Relaxed crystal structures

Mn7C (C2/m), relaxed in r2SCAN:
{"group": "C2/m", "cell": {"a": 4.698, "b": 2.902, "c": 15.591, "beta": 97.63}, "sites": [["Mn", "2a", 0, 0, 0], ["Mn", "4i", 0.1328, 0, 0.2865], ["Mn", "4i", 0.1986, 0, 0.5738], ["Mn", "4i", 0.3319, 0, 0.8563], ["C", "2d", 0, 0.5, 0.5]]}

Mn7C (R-3), relaxed in r2SCAN:
{"group": "R-3", "cell": {"a": 7.271, "c": 6.738}, "sites": [["Mn", "3a", 0, 0, 0], ["Mn", "18f", 0.4237, 0.1386, 0.0005], ["C", "3b", 0, 0, 0.5]]}

Mn7C (C2/m), relaxed in r2SCAN:
{"group": "C2/m", "cell": {"a": 8.614, "b": 3.894, "c": 6.257, "beta": 99.7}, "sites": [["C", "2a", 0, 0, 0], ["Mn", "2b", 0, 0.5, 0], ["Mn", "4i", 0.2215, 0, 0.1553], ["Mn", "4i", 0.9292, 0, 0.2846], ["Mn", "4i", 0.6402, 0, 0.4294]]}

Mn7C (Cmmm), relaxed in r2SCAN:
{"group": "Cmmm", "cell": {"a": 4.057, "b": 26.066, "c": 4.053}, "sites": [["Mn", "2a", 0, 0, 0], ["Mn", "2c", 0.5, 0, 0.5], ["C", "4i", 0, 0.0763, 0], ["Mn", "4i", 0, 0.5765, 0], ["Mn", "4j", 0, 0.0761, 0.5], ["Mn", "4i", 0, 0.1507, 0], ["Mn", "4j", 0, 0.6475, 0.5], ["Mn", "4i", 0, 0.7143, 0], ["Mn", "4j", 0, 0.216, 0.5]]}

Mn7C (I4/mmm), relaxed in r2SCAN:
{"group": "I4/mmm", "cell": {"a": 3.015, "c": 23.171}, "sites": [["Mn", "2a", 0, 0, 0], ["C", "2b", 0, 0, 0.5], ["Mn", "4e", 0, 0, 0.5822], ["Mn", "4e", 0, 0, 0.144], ["Mn", "4e", 0, 0, 0.7137]]}

Mn7C (Cmcm), relaxed in r2SCAN:
{"group": "Cmcm", "cell": {"a": 4.071, "b": 25.335, "c": 4.098}, "sites": [["C", "4c", 0, 0.1139, 0.25], ["Mn", "4c", 0, 0.0355, 0.25], ["Mn", "4c", 0, 0.1888, 0.25], ["Mn", "4c", 0, 0.317, 0.25], ["Mn", "4c", 0, 0.4623, 0.25], ["Mn", "4c", 0, 0.6118, 0.25], ["Mn", "4c", 0, 0.7503, 0.25], ["Mn", "4c", 0, 0.8867, 0.25]]}

Mn7C (Pmm2), relaxed in r2SCAN:
{"group": "Pmm2", "cell": {"a": 3.976, "b": 3.979, "c": 54.015}, "sites": [["Mn", "1a", 0, 0, 0], ["Mn", "1a", 0, 0, 0.0653], ["Mn", "1a", 0, 0, 0.1332], ["Mn", "1a", 0, 0, 0.2067], ["Mn", "1a", 0, 0, 0.2801], ["Mn", "1a", 0, 0, 0.3543], ["Mn", "1a", 0, 0, 0.4284], ["Mn", "1a", 0, 0, 0.5024], ["Mn", "1a", 0, 0, 0.5766], ["Mn", "1a", 0, 0, 0.65], ["Mn", "1a", 0, 0, 0.7236], ["Mn", "1a", 0, 0, 0.7919], ["Mn", "1a", 0, 0, 0.8602], ["Mn", "1a", 0, 0, 0.9295], ["Mn", "1b", 0, 0.5, 0.0322], ["Mn", "1b", 0, 0.5, 0.0985], ["Mn", "1b", 0, 0.5, 0.1698], ["Mn", "1b", 0, 0.5, 0.2428], ["Mn", "1b", 0, 0.5, 0.3172], ["Mn", "1b", 0, 0.5, 0.3914], ["Mn", "1b", 0, 0.5, 0.4653], ["Mn", "1b", 0, 0.5, 0.5395], ["Mn", "1b", 0, 0.5, 0.6139], ["Mn", "1b", 0, 0.5, 0.687], ["Mn", "1b", 0, 0.5, 0.7573], ["Mn", "1b", 0, 0.5, 0.8256], ["Mn", "1b", 0, 0.5, 0.894], ["Mn", "1b", 0, 0.5, 0.9634], ["Mn", "1c", 0.5, 0, 0.0328], ["Mn", "1c", 0.5, 0, 0.0986], ["Mn", "1c", 0.5, 0, 0.1698], ["Mn", "1c", 0.5, 0, 0.2428], ["Mn", "1c", 0.5, 0, 0.3172], ["Mn", "1c", 0.5, 0, 0.3914], ["Mn", "1c", 0.5, 0, 0.4653], ["Mn", "1c", 0.5, 0, 0.5395], ["Mn", "1c", 0.5, 0, 0.6139], ["Mn", "1c", 0.5, 0, 0.687], ["Mn", "1c", 0.5, 0, 0.7572], ["Mn", "1c", 0.5, 0, 0.8265], ["Mn", "1c", 0.5, 0, 0.8959], ["Mn", "1c", 0.5, 0, 0.9653], ["Mn", "1d", 0.5, 0.5, 0.0657], ["Mn", "1d", 0.5, 0.5, 0.1361], ["Mn", "1d", 0.5, 0.5, 0.2037], ["Mn", "1d", 0.5, 0.5, 0.2805], ["Mn", "1d", 0.5, 0.5, 0.3542], ["Mn", "1d", 0.5, 0.5, 0.4284], ["Mn", "1d", 0.5, 0.5, 0.5025], ["Mn", "1d", 0.5, 0.5, 0.5763], ["Mn", "1d", 0.5, 0.5, 0.6531], ["Mn", "1d", 0.5, 0.5, 0.7212], ["Mn", "1d", 0.5, 0.5, 0.7908], ["Mn", "1d", 0.5, 0.5, 0.8589], ["Mn", "1d", 0.5, 0.5, 0.9298], ["Mn", "1d", 0.5, 0.5, 0.9999], ["C", "1a", 0, 0, 0.1702], ["C", "1a", 0, 0, 0.2432], ["C", "1a", 0, 0, 0.3173], ["C", "1a", 0, 0, 0.3913], ["C", "1a", 0, 0, 0.4654], ["C", "1a", 0, 0, 0.5394], ["C", "1a", 0, 0, 0.6135], ["C", "1a", 0, 0, 0.6865]]}

Mn7C (C2/m), relaxed in r2SCAN:
{"group": "C2/m", "cell": {"a": 18.835, "b": 4.119, "c": 5.49, "beta": 89.57}, "sites": [["Mn", "2a", 0, 0, 0], ["Mn", "2c", 0, 0, 0.5], ["C", "4i", 0.0775, 0, 0.252], ["Mn", "4i", 0.5766, 0, 0.2489], ["Mn", "4i", 0.5718, 0, 0.7515], ["Mn", "4i", 0.1524, 0, 0.0157], ["Mn", "4i", 0.1473, 0, 0.5328], ["Mn", "4i", 0.7192, 0, 0.3299], ["Mn", "4i", 0.7117, 0, 0.8331]]}

Mn7C (P4/mmm), relaxed in r2SCAN:
{"group": "P4/mmm", "cell": {"a": 3.999, "c": 26.807}, "sites": [["Mn", "1a", 0, 0, 0], ["Mn", "1c", 0.5, 0.5, 0], ["Mn", "4i", 0, 0.5, 0.0723], ["Mn", "2g", 0, 0, 0.147], ["Mn", "2h", 0.5, 0.5, 0.1466], ["Mn", "4i", 0, 0.5, 0.2213], ["Mn", "2g", 0, 0, 0.2938], ["Mn", "2h", 0.5, 0.5, 0.2955], ["Mn", "4i", 0, 0.5, 0.3655], ["Mn", "2g", 0, 0, 0.4307], ["Mn", "2h", 0.5, 0.5, 0.4345], ["Mn", "2e", 0, 0.5, 0.5], ["C", "2g", 0, 0, 0.073], ["C", "2g", 0, 0, 0.2209]]}

Mn7C (Cmcm), relaxed in r2SCAN:
{"group": "Cmcm", "cell": {"a": 2.812, "b": 8.783, "c": 16.052}, "sites": [["Mn", "8f", 0, 0.1409, 0.0292], ["Mn", "8f", 0, 0.4247, 0.1065], ["Mn", "8f", 0, 0.6981, 0.1708], ["Mn", "4c", 0, 0.9689, 0.25], ["C", "4c", 0, 0.2983, 0.25]]}

Mn7C (P2/m), relaxed in r2SCAN:
{"group": "P2/m", "cell": {"a": 19.28, "b": 4.049, "c": 5.542, "beta": 93}, "sites": [["Mn", "1a", 0, 0, 0], ["Mn", "1c", 0, 0, 0.5], ["Mn", "2n", 0.0728, 0.5, 0.2679], ["Mn", "2n", 0.0732, 0.5, 0.7681], ["Mn", "2m", 0.1469, 0, 0.034], ["Mn", "2m", 0.1469, 0, 0.5387], ["Mn", "2n", 0.2198, 0.5, 0.8081], ["Mn", "2n", 0.2184, 0.5, 0.3074], ["Mn", "2m", 0.2959, 0, 0.5668], ["Mn", "2m", 0.2922, 0, 0.09], ["Mn", "2n", 0.3632, 0.5, 0.8815], ["Mn", "2n", 0.3607, 0.5, 0.3773], ["Mn", "2m", 0.4332, 0, 0.1824], ["Mn", "2m", 0.4298, 0, 0.6823], ["Mn", "1e", 0.5, 0.5, 0], ["Mn", "1h", 0.5, 0.5, 0.5], ["C", "2m", 0.0738, 0, 0.2685], ["C", "2m", 0.2224, 0, 0.8044]]}

Mn7C (P-1), relaxed in r2SCAN:
{"group": "P-1", "cell": {"a": 4.728, "b": 5.153, "c": 32.795, "alpha": 90.06, "beta": 90.73, "gamma": 90.35}, "sites": [["Mn", "2i", 0.1174, 0.2242, 0.2303], ["Mn", "2i", 0.1182, 0.2233, 0.3765], ["Mn", "2i", 0.1229, 0.5116, 0.3038], ["Mn", "2i", 0.13, 0.945, 0.158], ["Mn", "2i", 0.1411, 0.9491, 0.4491], ["Mn", "2i", 0.1521, 0.6683, 0.0878], ["Mn", "2i", 0.1646, 0.6791, 0.0136], ["Mn", "2i", 0.1664, 0.6708, 0.5204], ["Mn", "2i", 0.1803, 0.9591, 0.9458], ["Mn", "2i", 0.1872, 0.6742, 0.8723], ["Mn", "2i", 0.1887, 0.3927, 0.5917], ["Mn", "2i", 0.1967, 0.3946, 0.8009], ["Mn", "2i", 0.2154, 0.1213, 0.7322], ["Mn", "2i", 0.2177, 0.1183, 0.6596], ["Mn", "2i", 0.2881, 0.0077, 0.3043], ["Mn", "2i", 0.2926, 0.7408, 0.2342], ["Mn", "2i", 0.2937, 0.7414, 0.373], ["Mn", "2i", 0.3082, 0.4647, 0.1627], ["Mn", "2i", 0.3117, 0.1741, 0.092], ["Mn", "2i", 0.3233, 0.4653, 0.4436], ["Mn", "2i", 0.3295, 0.1804, 0.0128], ["Mn", "2i", 0.3474, 0.1908, 0.5156], ["Mn", "2i", 0.3467, 0.4617, 0.9477], ["Mn", "2i", 0.3585, 0.1915, 0.8773], ["Mn", "2i", 0.3696, 0.9162, 0.5876], ["Mn", "2i", 0.3792, 0.6232, 0.7353], ["Mn", "2i", 0.3788, 0.9138, 0.8058], ["Mn", "2i", 0.3798, 0.625, 0.6561], ["C", "2i", 0.0423, 0.3756, 0.0469], ["C", "2i", 0.1013, 0.8228, 0.6945], ["C", "2i", 0.4216, 0.8741, 0.0519], ["C", "2i", 0.4843, 0.3232, 0.6955]]}
